Relaxed structures: Pna21 MgGeN2(010) on Fm-3m AgCl(110)

3 cells of MgGeN2(010) on 4 of AgCl(110), with [100] along [001]; the film is strained by +0.5% and +0.2% in the plane and −0.1% along its normal. The learned potential PET-MAD placed the film on the substrate, for up to three pairs of terminations. DFT then relaxed up to 6 Å on each side of the interface, with the rest of the substrate held and the rest of the film rigid, and the same atoms of each slab alone.

The interface (48 Ag, 48 Cl, 36 Ge, 36 Mg and 72 N atoms), relaxed in r2SCAN+rVV10:
240
Lattice="0 5.5021 0 -15.5623 0 0 0 0 56" pbc="T T F"
Cl -13.609 0.021 6.999
Cl -9.718 0.021 6.999
Cl -5.828 0.021 6.999
Cl -1.937 0.021 6.999
Ag -13.622 2.767 7.321
Ag -9.731 2.767 7.321
Ag -5.84 2.767 7.321
Ag -1.95 2.767 7.321
Ag -15.552 0.017 8.89
Ag -11.662 0.017 8.89
Ag -7.771 0.017 8.89
Ag -3.881 0.017 8.89
Cl -11.675 2.77 9.12
Cl -7.785 2.77 9.12
Cl -3.894 2.77 9.12
Cl -0.003 2.77 9.12
Cl -13.609 0.006 10.974
Cl -9.718 0.006 10.974
Cl -5.828 0.006 10.974
Cl -1.937 0.006 10.974
Ag -13.622 2.75 11.063
Ag -9.731 2.75 11.063
Ag -5.841 2.75 11.063
Ag -1.95 2.75 11.063
Ag -11.672 0 12.963
Ag -7.781 0 12.963
Ag -3.891 0 12.963
Ag 0 0 12.963
Cl -11.672 2.751 12.963
Cl -7.781 2.751 12.963
Cl -3.891 2.751 12.963
Cl 0 2.751 12.963
Cl -13.617 0 14.908
Cl -9.726 0 14.908
Cl -5.836 0 14.908
Cl -1.945 0 14.908
Ag -13.617 2.751 14.908
Ag -9.726 2.751 14.908
Ag -5.836 2.751 14.908
Ag -1.945 2.751 14.908
Ag -11.672 0 16.853
Ag -7.781 0 16.853
Ag -3.891 0 16.853
Ag 0 0 16.853
Cl -11.672 2.751 16.853
Cl -7.781 2.751 16.853
Cl -3.891 2.751 16.853
Cl 0 2.751 16.853
Cl -13.617 0 18.799
Cl -9.726 0 18.799
Cl -5.836 0 18.799
Cl -1.945 0 18.799
Ag -13.617 2.751 18.799
Ag -9.726 2.751 18.799
Ag -5.836 2.751 18.799
Ag -1.945 2.751 18.799
Ag -11.672 0 20.744
Ag -7.781 0 20.744
Ag -3.891 0 20.744
Ag 0 0 20.744
Cl -11.672 2.751 20.744
Cl -7.781 2.751 20.744
Cl -3.891 2.751 20.744
Cl 0 2.751 20.744
Cl -13.617 0 22.689
Cl -9.726 0 22.689
Cl -5.836 0 22.689
Cl -1.945 0 22.689
Ag -13.617 2.751 22.689
Ag -9.726 2.751 22.689
Ag -5.836 2.751 22.689
Ag -1.945 2.751 22.689
Ag -0.086 0.138 24.52
Cl -11.711 2.788 24.528
Ag -11.66 0.036 24.685
Cl -7.67 2.757 24.679
Cl -3.936 2.824 24.719
Cl -0.051 2.876 24.656
Ag -7.49 0.002 24.808
Ag -4.041 0.073 24.854
Cl -13.786 0.142 26.315
Ag -9.903 2.725 26.304
Cl -9.612 5.498 26.358
Ag -13.188 2.938 26.559
Ag -1.711 3.033 26.676
Cl -1.825 0.255 26.774
Ag -5.98 3.013 26.81
Cl -6.044 0.225 27.224
Cl -3.783 2.945 28.305
Cl -8.479 2.838 28.396
Cl -14.745 2.879 28.484
Ag -15.403 0.265 28.591
Cl -11.892 0.397 28.826
Ag -11.211 2.88 28.821
Ag -3.081 0.379 28.913
Ag -7.891 0.258 28.989
Mg -13.815 3.547 30.672
Mg -3.502 3.473 30.704
N -14.605 5.421 30.658
N -9.203 5.386 30.69
N -4.14 5.443 30.692
Mg -8.51 3.484 30.784
Ge -10.986 5.313 30.829
N -11.736 3.611 30.897
N -6.491 3.559 30.952
N -1.489 3.565 30.991
Ge -5.878 5.258 30.963
Ge -0.753 5.205 31.053
N -11.696 0.829 32.213
Mg -13.794 0.758 32.33
N -6.531 0.833 32.311
N -1.397 0.838 32.341
Mg -8.605 0.726 32.421
Mg -3.452 0.738 32.429
Ge -11.161 2.612 32.371
Ge -5.967 2.611 32.438
Ge -0.82 2.608 32.412
N -14.512 2.697 32.481
N -9.307 2.669 32.519
N -4.122 2.677 32.546
N -11.906 3.332 33.911
N -6.731 3.341 33.962
N -1.521 3.349 33.968
Ge -13.772 3.422 34.027
Mg -11.234 5.3 34.03
Ge -8.592 3.421 34.06
Ge -3.382 3.424 34.066
N -14.28 5.228 34.149
Mg -6.029 5.279 34.079
Mg -0.826 5.291 34.084
N -9.128 5.21 34.184
N -3.938 5.207 34.19
N -14.298 2.467 35.561
N -9.121 2.459 35.578
N -3.927 2.461 35.581
Ge -13.773 0.672 35.696
Ge -8.586 0.672 35.696
Ge -3.398 0.672 35.696
Mg -11.215 2.543 35.708
Mg -6.027 2.543 35.708
Mg -0.84 2.543 35.708
N -11.919 0.595 35.82
N -6.731 0.595 35.82
N -1.544 0.595 35.82
N -14.511 5.44 37.227
N -9.323 5.44 37.227
N -4.136 5.44 37.227
Mg -13.81 3.491 37.338
Mg -8.622 3.491 37.338
Mg -3.435 3.491 37.338
Ge -11.178 5.363 37.352
Ge -5.991 5.363 37.352
Ge -0.803 5.363 37.352
N -11.697 3.568 37.464
N -6.509 3.568 37.464
N -1.322 3.568 37.464
N -11.697 0.818 38.875
N -6.51 0.818 38.875
N -1.323 0.818 38.875
Mg -13.81 0.74 39.002
Mg -8.622 0.74 39.002
Mg -3.435 0.74 39.002
Ge -11.178 2.612 38.988
Ge -5.991 2.612 38.988
Ge -0.803 2.612 38.988
N -14.511 2.689 39.113
N -9.324 2.689 39.113
N -4.137 2.689 39.113
N -11.919 3.347 40.519
N -6.731 3.347 40.519
N -1.544 3.347 40.519
Ge -13.773 3.423 40.644
Ge -8.586 3.423 40.644
Ge -3.398 3.423 40.644
Mg -11.215 5.295 40.631
Mg -6.028 5.295 40.631
Mg -0.84 5.295 40.631
N -14.293 5.216 40.758
N -9.105 5.216 40.758
N -3.918 5.216 40.758
N -14.292 2.466 42.168
N -9.105 2.466 42.168
N -3.917 2.466 42.168
Ge -13.773 0.672 42.281
Ge -8.586 0.672 42.281
Ge -3.398 0.672 42.281
Mg -11.215 2.543 42.294
Mg -6.027 2.543 42.294
Mg -0.84 2.543 42.294
N -11.919 0.595 42.405
N -6.731 0.595 42.405
N -1.544 0.595 42.405
N -14.511 5.44 43.813
N -9.323 5.44 43.813
N -4.136 5.44 43.813
Mg -13.81 3.491 43.923
Mg -8.622 3.491 43.923
Mg -3.435 3.491 43.923
Ge -11.178 5.363 43.937
Ge -5.991 5.363 43.937
Ge -0.803 5.363 43.937
N -11.697 3.568 44.05
N -6.509 3.568 44.05
N -1.322 3.568 44.05
N -11.702 0.818 45.46
N -6.515 0.818 45.46
N -1.327 0.818 45.46
Mg -13.81 0.747 45.551
Mg -8.623 0.747 45.551
Mg -3.435 0.747 45.551
Ge -11.171 2.612 45.569
Ge -5.983 2.612 45.569
Ge -0.796 2.612 45.569
N -14.498 2.699 45.693
N -9.31 2.699 45.693
N -4.123 2.699 45.693
N -11.904 3.347 47.111
N -6.716 3.347 47.111
N -1.529 3.347 47.111
Ge -13.76 3.434 47.232
Ge -8.572 3.434 47.232
Ge -3.385 3.434 47.232
N -14.319 5.21 47.345
N -9.131 5.21 47.345
N -3.944 5.21 47.345
Mg -11.197 5.284 47.252
Mg -6.009 5.284 47.252
Mg -0.822 5.284 47.252
Ge -13.553 0.838 48.574
Ge -8.365 0.838 48.574
Ge -3.178 0.838 48.574
N -14.328 2.465 48.71
N -9.14 2.465 48.71
N -3.953 2.465 48.71
Mg -11.15 2.454 48.839
Mg -5.963 2.454 48.839
Mg -0.776 2.454 48.839
N -11.887 0.597 48.989
N -6.7 0.597 48.989
N -1.512 0.597 48.989

The strained slab of Pna21 MgGeN2(010) alone (36 Ge, 36 Mg and 72 N atoms), relaxed in r2SCAN+rVV10:
144
Lattice="0 5.5021 0 -15.5623 0 0 0 0 32" pbc="T T F"
N -14.481 5.436 6.817
N -9.293 5.436 6.817
N -4.106 5.436 6.817
Mg -13.75 3.577 6.967
Mg -8.562 3.577 6.967
Mg -3.375 3.577 6.967
N -11.741 3.578 7.112
N -6.553 3.578 7.112
N -1.366 3.578 7.112
Ge -10.965 5.212 7.227
Ge -5.777 5.212 7.227
Ge -0.59 5.212 7.227
N -11.726 0.835 8.471
N -6.539 0.835 8.471
N -1.351 0.835 8.471
Mg -13.792 0.751 8.552
Mg -8.605 0.751 8.552
Mg -3.417 0.751 8.552
Ge -11.165 2.61 8.584
Ge -5.978 2.61 8.584
Ge -0.79 2.61 8.584
N -14.494 2.687 8.702
N -9.306 2.687 8.702
N -4.119 2.687 8.702
N -11.9 3.344 10.129
N -6.713 3.344 10.129
N -1.525 3.344 10.129
Ge -13.763 3.429 10.24
Ge -8.576 3.429 10.24
Ge -3.388 3.429 10.24
Mg -11.213 5.296 10.257
Mg -6.025 5.296 10.257
Mg -0.838 5.296 10.257
N -14.295 5.224 10.356
N -9.107 5.224 10.356
N -3.92 5.224 10.356
N -14.298 2.47 11.76
N -9.111 2.47 11.76
N -3.924 2.47 11.76
Ge -13.769 0.678 11.88
Ge -8.582 0.678 11.88
Ge -3.395 0.678 11.88
Mg -11.211 2.55 11.893
Mg -6.023 2.55 11.893
Mg -0.836 2.55 11.893
N -11.915 0.602 12.005
N -6.727 0.602 12.005
N -1.54 0.602 12.005
N -14.507 5.447 13.412
N -9.319 5.447 13.412
N -4.132 5.447 13.412
Mg -13.806 3.497 13.522
Mg -8.618 3.497 13.522
Mg -3.431 3.497 13.522
Ge -11.174 5.37 13.536
Ge -5.987 5.37 13.536
Ge -0.8 5.37 13.536
N -11.693 3.575 13.649
N -6.505 3.575 13.649
N -1.318 3.575 13.649
N -11.694 0.824 15.059
N -6.506 0.824 15.059
N -1.319 0.824 15.059
Mg -13.806 0.746 15.187
Mg -8.618 0.746 15.187
Mg -3.431 0.746 15.187
Ge -11.174 2.619 15.173
Ge -5.987 2.619 15.173
Ge -0.8 2.619 15.173
N -14.508 2.696 15.298
N -9.32 2.696 15.298
N -4.133 2.696 15.298
N -11.915 3.353 16.703
N -6.728 3.353 16.703
N -1.54 3.353 16.703
Ge -13.77 3.43 16.829
Ge -8.582 3.43 16.829
Ge -3.395 3.43 16.829
Mg -11.211 5.301 16.815
Mg -6.024 5.301 16.815
Mg -0.836 5.301 16.815
N -14.289 5.223 16.942
N -9.101 5.223 16.942
N -3.914 5.223 16.942
N -14.288 2.472 18.352
N -9.101 2.472 18.352
N -3.913 2.472 18.352
Ge -13.769 0.678 18.465
Ge -8.582 0.678 18.465
Ge -3.395 0.678 18.465
Mg -11.211 2.55 18.478
Mg -6.023 2.55 18.478
Mg -0.836 2.55 18.478
N -11.915 0.602 18.59
N -6.727 0.602 18.59
N -1.54 0.602 18.59
N -14.507 5.447 19.997
N -9.319 5.447 19.997
N -4.132 5.447 19.997
Mg -13.806 3.497 20.107
Mg -8.618 3.497 20.107
Mg -3.431 3.497 20.107
Ge -11.174 5.37 20.121
Ge -5.987 5.37 20.121
Ge -0.8 5.37 20.121
N -11.693 3.575 20.234
N -6.505 3.575 20.234
N -1.318 3.575 20.234
N -11.698 0.825 21.644
N -6.511 0.825 21.644
N -1.323 0.825 21.644
Mg -13.806 0.754 21.735
Mg -8.619 0.754 21.735
Mg -3.431 0.754 21.735
Ge -11.167 2.619 21.754
Ge -5.979 2.619 21.754
Ge -0.792 2.619 21.754
N -14.494 2.705 21.878
N -9.307 2.705 21.878
N -4.119 2.705 21.878
N -11.9 3.353 23.296
N -6.713 3.353 23.296
N -1.525 3.353 23.296
Ge -13.756 3.441 23.417
Ge -8.569 3.441 23.417
Ge -3.381 3.441 23.417
Mg -11.193 5.29 23.436
Mg -6.005 5.29 23.436
Mg -0.818 5.29 23.436
N -14.315 5.217 23.529
N -9.128 5.217 23.529
N -3.94 5.217 23.529
Ge -13.549 0.845 24.758
Ge -8.361 0.845 24.758
Ge -3.174 0.845 24.758
N -14.324 2.472 24.895
N -9.136 2.472 24.895
N -3.949 2.472 24.895
Mg -11.146 2.461 25.023
Mg -5.959 2.461 25.023
Mg -0.772 2.461 25.023
N -11.883 0.604 25.173
N -6.696 0.604 25.173
N -1.508 0.604 25.173

The interface (48 Ag, 48 Cl, 36 Ge, 36 Mg and 72 N atoms), relaxed in r2SCAN+rVV10:
240
Lattice="0 5.5021 0 -15.5623 0 0 0 0 56" pbc="T T F"
Cl -13.609 0.021 7.069
Cl -9.718 0.021 7.069
Cl -5.828 0.021 7.069
Cl -1.937 0.021 7.069
Ag -13.622 2.767 7.391
Ag -9.731 2.767 7.391
Ag -5.84 2.767 7.391
Ag -1.95 2.767 7.391
Ag -15.552 0.017 8.959
Ag -11.662 0.017 8.959
Ag -7.771 0.017 8.959
Ag -3.881 0.017 8.959
Cl -11.675 2.77 9.19
Cl -7.785 2.77 9.19
Cl -3.894 2.77 9.19
Cl -0.003 2.77 9.19
Cl -13.609 0.006 11.043
Cl -9.718 0.006 11.043
Cl -5.828 0.006 11.043
Cl -1.937 0.006 11.043
Ag -13.622 2.75 11.133
Ag -9.731 2.75 11.133
Ag -5.841 2.75 11.133
Ag -1.95 2.75 11.133
Ag -11.672 0 13.033
Ag -7.781 0 13.033
Ag -3.891 0 13.033
Ag 0 0 13.033
Cl -11.672 2.751 13.033
Cl -7.781 2.751 13.033
Cl -3.891 2.751 13.033
Cl 0 2.751 13.033
Cl -13.617 0 14.978
Cl -9.726 0 14.978
Cl -5.836 0 14.978
Cl -1.945 0 14.978
Ag -13.617 2.751 14.978
Ag -9.726 2.751 14.978
Ag -5.836 2.751 14.978
Ag -1.945 2.751 14.978
Ag -11.672 0 16.923
Ag -7.781 0 16.923
Ag -3.891 0 16.923
Ag 0 0 16.923
Cl -11.672 2.751 16.923
Cl -7.781 2.751 16.923
Cl -3.891 2.751 16.923
Cl 0 2.751 16.923
Cl -13.617 0 18.868
Cl -9.726 0 18.868
Cl -5.836 0 18.868
Cl -1.945 0 18.868
Ag -13.617 2.751 18.868
Ag -9.726 2.751 18.868
Ag -5.836 2.751 18.868
Ag -1.945 2.751 18.868
Ag -11.672 0 20.814
Ag -7.781 0 20.814
Ag -3.891 0 20.814
Ag 0 0 20.814
Cl -11.672 2.751 20.814
Cl -7.781 2.751 20.814
Cl -3.891 2.751 20.814
Cl 0 2.751 20.814
Cl -13.617 0 22.759
Cl -9.726 0 22.759
Cl -5.836 0 22.759
Cl -1.945 0 22.759
Ag -13.617 2.751 22.759
Ag -9.726 2.751 22.759
Ag -5.836 2.751 22.759
Ag -1.945 2.751 22.759
Cl -11.719 2.732 24.645
Ag -7.735 5.266 24.553
Ag -11.668 0.003 24.672
Cl -7.827 2.531 24.718
Ag -0.218 0.166 24.791
Cl -3.741 2.884 24.777
Cl -0.087 2.914 24.826
Ag -3.236 0.125 25.128
Cl -5.713 0.024 26.292
Cl -13.706 0.172 26.383
Cl -9.638 4.972 26.418
Ag -5.815 2.779 26.483
Ag -9.861 2.305 26.61
Ag -13.625 3.056 26.729
Ag -1.873 3.632 26.894
Cl -1.933 0.849 27.34
Ag -4.469 1.006 28.439
Ag -14.571 1.078 28.538
Cl -7.586 1.96 28.521
Cl -11.777 2.419 28.509
Ag -9.932 0.268 28.64
Cl -4.187 3.611 28.6
Ag -6.922 4.518 28.613
Cl -15.488 3.625 28.814
N -15.122 0.839 30.635
N -4.808 0.798 30.636
N -10.053 0.804 30.692
Mg -1.576 0.917 30.701
Mg -12.117 0.98 30.658
Mg -6.82 1.016 30.715
N -12.77 4.536 30.89
N -7.563 4.555 30.873
N -2.344 4.557 30.949
Ge -14.56 4.671 30.907
Ge -4.116 4.702 30.949
Ge -9.355 4.731 31.059
Mg -14.63 1.849 32.337
Mg -4.224 1.831 32.313
Mg -9.464 1.85 32.348
N -10.169 3.734 32.302
N -4.956 3.735 32.25
N -15.333 3.762 32.289
Ge -12.054 3.741 32.365
Ge -6.806 3.729 32.37
Ge -1.624 3.726 32.398
N -12.541 1.949 32.484
N -2.144 1.932 32.47
N -7.371 1.959 32.479
N -12.524 4.687 33.916
N -7.351 4.691 33.879
N -2.156 4.677 33.929
Ge -12.011 0.978 33.997
Ge -6.812 0.982 33.993
Ge -1.626 0.965 34.001
Mg -4.249 4.589 34.047
N -15.328 1.041 34.134
N -10.142 1.04 34.133
N -4.953 1.042 34.121
Mg -14.627 4.598 34.051
Mg -9.458 4.596 34.074
N -12.735 1.704 35.54
N -7.548 1.701 35.532
N -2.365 1.703 35.535
Ge -14.6 1.775 35.667
Ge -9.413 1.775 35.667
Ge -4.226 1.775 35.667
Mg -12.042 3.646 35.653
Mg -6.855 3.646 35.653
Mg -1.667 3.646 35.653
N -15.12 3.568 35.78
N -9.932 3.568 35.78
N -4.745 3.568 35.78
N -15.119 0.817 37.19
N -9.932 0.817 37.19
N -4.744 0.817 37.19
Mg -12.042 0.895 37.316
Mg -6.854 0.895 37.316
Mg -1.667 0.895 37.316
Ge -14.6 4.526 37.303
Ge -9.413 4.526 37.303
Ge -4.226 4.526 37.303
N -12.746 4.449 37.428
N -7.558 4.449 37.428
N -2.371 4.449 37.428
N -15.338 3.792 38.835
N -10.15 3.792 38.835
N -4.963 3.792 38.835
Mg -14.637 1.842 38.945
Mg -9.449 1.842 38.945
Mg -4.262 1.842 38.945
Ge -12.005 3.715 38.959
Ge -6.818 3.715 38.959
Ge -1.631 3.715 38.959
N -12.524 1.92 39.072
N -7.336 1.92 39.072
N -2.149 1.92 39.072
N -12.524 4.671 40.482
N -7.337 4.671 40.482
N -2.15 4.671 40.482
Ge -12.005 0.964 40.596
Ge -6.818 0.964 40.596
Ge -1.631 0.964 40.596
Mg -14.637 4.594 40.61
Mg -9.449 4.594 40.61
Mg -4.262 4.594 40.61
N -15.338 1.04 40.721
N -10.151 1.04 40.721
N -4.964 1.04 40.721
N -12.746 1.698 42.126
N -7.559 1.698 42.126
N -2.371 1.698 42.126
Mg -12.042 3.646 42.238
Mg -6.855 3.646 42.238
Mg -1.667 3.646 42.238
Ge -14.6 1.775 42.252
Ge -9.413 1.775 42.252
Ge -4.226 1.775 42.252
N -15.12 3.568 42.365
N -9.932 3.568 42.365
N -4.745 3.568 42.365
N -15.119 0.817 43.775
N -9.932 0.817 43.775
N -4.744 0.817 43.775
Mg -12.042 0.895 43.901
Mg -6.854 0.895 43.901
Mg -1.667 0.895 43.901
Ge -14.6 4.526 43.888
Ge -9.413 4.526 43.888
Ge -4.226 4.526 43.888
N -12.746 4.449 44.013
N -7.558 4.449 44.013
N -2.371 4.449 44.013
N -15.331 3.8 45.425
N -10.143 3.8 45.425
N -4.956 3.8 45.425
Mg -14.64 1.848 45.486
Mg -9.452 1.848 45.486
Mg -4.265 1.848 45.486
Ge -12.002 3.723 45.544
Ge -6.814 3.723 45.544
Ge -1.627 3.723 45.544
N -12.536 1.931 45.653
N -7.349 1.931 45.653
N -2.161 1.931 45.653
N -12.528 4.679 47.071
N -7.341 4.679 47.071
N -2.154 4.679 47.071
Ge -12.024 0.964 47.178
Ge -6.836 0.964 47.178
Ge -1.649 0.964 47.178
Mg -14.628 4.625 47.237
Mg -9.441 4.625 47.237
Mg -4.253 4.625 47.237
N -15.352 1.019 47.283
N -10.165 1.019 47.283
N -4.977 1.019 47.283
Ge -14.519 2.058 48.519
Ge -9.332 2.058 48.519
Ge -4.144 2.058 48.519
N -12.764 1.736 48.678
N -7.577 1.736 48.678
N -2.389 1.736 48.678
Mg -11.965 3.621 48.798
Mg -6.778 3.621 48.798
Mg -1.59 3.621 48.798
N -15.15 3.617 48.958
N -9.963 3.617 48.958
N -4.776 3.617 48.958

The strained slab of Pna21 MgGeN2(010) alone (36 Ge, 36 Mg and 72 N atoms), relaxed in r2SCAN+rVV10:
144
Lattice="0 5.5021 0 -15.5623 0 0 0 0 32" pbc="T T F"
N -15.158 0.874 6.813
N -9.97 0.874 6.813
N -4.783 0.873 6.813
Mg -11.977 0.881 6.966
Mg -6.79 0.881 6.966
Mg -1.602 0.881 6.966
N -12.769 4.501 7.106
N -7.582 4.501 7.106
N -2.394 4.501 7.106
Ge -14.528 4.811 7.245
Ge -9.341 4.811 7.245
Ge -4.153 4.811 7.245
Mg -14.634 1.872 8.531
Mg -9.446 1.872 8.531
Mg -4.259 1.872 8.531
N -15.355 3.769 8.492
N -10.168 3.769 8.492
N -4.98 3.769 8.492
Ge -12.03 3.717 8.597
Ge -6.842 3.717 8.597
Ge -1.655 3.717 8.597
N -12.54 1.929 8.701
N -7.352 1.929 8.701
N -2.165 1.929 8.701
N -12.542 4.679 10.129
N -7.354 4.679 10.129
N -2.167 4.679 10.129
Ge -12.008 0.97 10.226
Ge -6.821 0.97 10.226
Ge -1.633 0.97 10.226
N -15.333 1.051 10.349
N -10.145 1.051 10.349
N -4.958 1.051 10.349
Mg -14.644 4.6 10.281
Mg -9.457 4.6 10.281
Mg -4.269 4.6 10.281
N -12.743 1.703 11.761
N -7.556 1.703 11.761
N -2.369 1.703 11.761
Ge -14.608 1.777 11.889
Ge -9.421 1.777 11.889
Ge -4.233 1.777 11.889
Mg -12.05 3.648 11.876
Mg -6.862 3.648 11.876
Mg -1.675 3.648 11.876
N -15.127 3.57 12.003
N -9.94 3.57 12.003
N -4.753 3.57 12.003
N -15.127 0.819 13.413
N -9.939 0.819 13.413
N -4.752 0.819 13.413
Mg -12.049 0.897 13.539
Mg -6.862 0.897 13.539
Mg -1.675 0.897 13.539
Ge -14.608 4.527 13.526
Ge -9.421 4.527 13.526
Ge -4.233 4.527 13.526
N -12.753 4.451 13.651
N -7.566 4.451 13.651
N -2.378 4.451 13.651
N -15.345 3.794 15.058
N -10.158 3.794 15.058
N -4.971 3.794 15.058
Mg -14.644 1.844 15.168
Mg -9.457 1.844 15.168
Mg -4.269 1.844 15.168
Ge -12.013 3.717 15.182
Ge -6.826 3.717 15.182
Ge -1.638 3.717 15.182
N -12.531 1.922 15.295
N -7.344 1.922 15.295
N -2.156 1.922 15.295
N -12.532 4.673 16.705
N -7.345 4.673 16.705
N -2.157 4.673 16.705
Ge -12.013 0.966 16.818
Ge -6.825 0.966 16.818
Ge -1.638 0.966 16.818
Mg -14.644 4.596 16.833
Mg -9.457 4.596 16.833
Mg -4.269 4.596 16.833
N -15.346 1.042 16.943
N -10.159 1.042 16.943
N -4.971 1.042 16.943
N -12.753 1.7 18.349
N -7.566 1.7 18.349
N -2.379 1.7 18.349
Ge -14.608 1.777 18.475
Ge -9.421 1.777 18.475
Ge -4.233 1.777 18.475
Mg -12.05 3.648 18.461
Mg -6.862 3.648 18.461
Mg -1.675 3.648 18.461
N -15.127 3.57 18.588
N -9.94 3.57 18.588
N -4.753 3.57 18.588
N -15.127 0.819 19.998
N -9.939 0.819 19.998
N -4.752 0.819 19.998
Mg -12.049 0.897 20.124
Mg -6.862 0.897 20.124
Mg -1.675 0.897 20.124
Ge -14.608 4.527 20.111
Ge -9.421 4.527 20.111
Ge -4.233 4.527 20.111
N -12.753 4.451 20.236
N -7.566 4.451 20.236
N -2.378 4.451 20.236
N -15.338 3.802 21.648
N -10.151 3.802 21.648
N -4.963 3.802 21.648
Mg -14.647 1.85 21.709
Mg -9.46 1.85 21.709
Mg -4.272 1.85 21.709
Ge -12.009 3.725 21.766
Ge -6.822 3.725 21.766
Ge -1.634 3.725 21.766
N -12.544 1.933 21.875
N -7.356 1.933 21.875
N -2.169 1.933 21.875
N -12.536 4.681 23.294
N -7.348 4.681 23.294
N -2.161 4.681 23.294
Ge -12.031 0.966 23.4
Ge -6.844 0.966 23.4
Ge -1.656 0.966 23.4
N -15.36 1.021 23.506
N -10.172 1.021 23.506
N -4.985 1.021 23.506
Mg -14.636 4.627 23.46
Mg -9.448 4.627 23.46
Mg -4.261 4.627 23.46
Ge -14.527 2.059 24.742
Ge -9.339 2.059 24.742
Ge -4.152 2.059 24.742
N -12.772 1.738 24.901
N -7.584 1.738 24.901
N -2.397 1.738 24.901
Mg -11.973 3.623 25.021
Mg -6.785 3.623 25.021
Mg -1.598 3.623 25.021
N -15.158 3.619 25.181
N -9.971 3.619 25.181
N -4.783 3.619 25.181
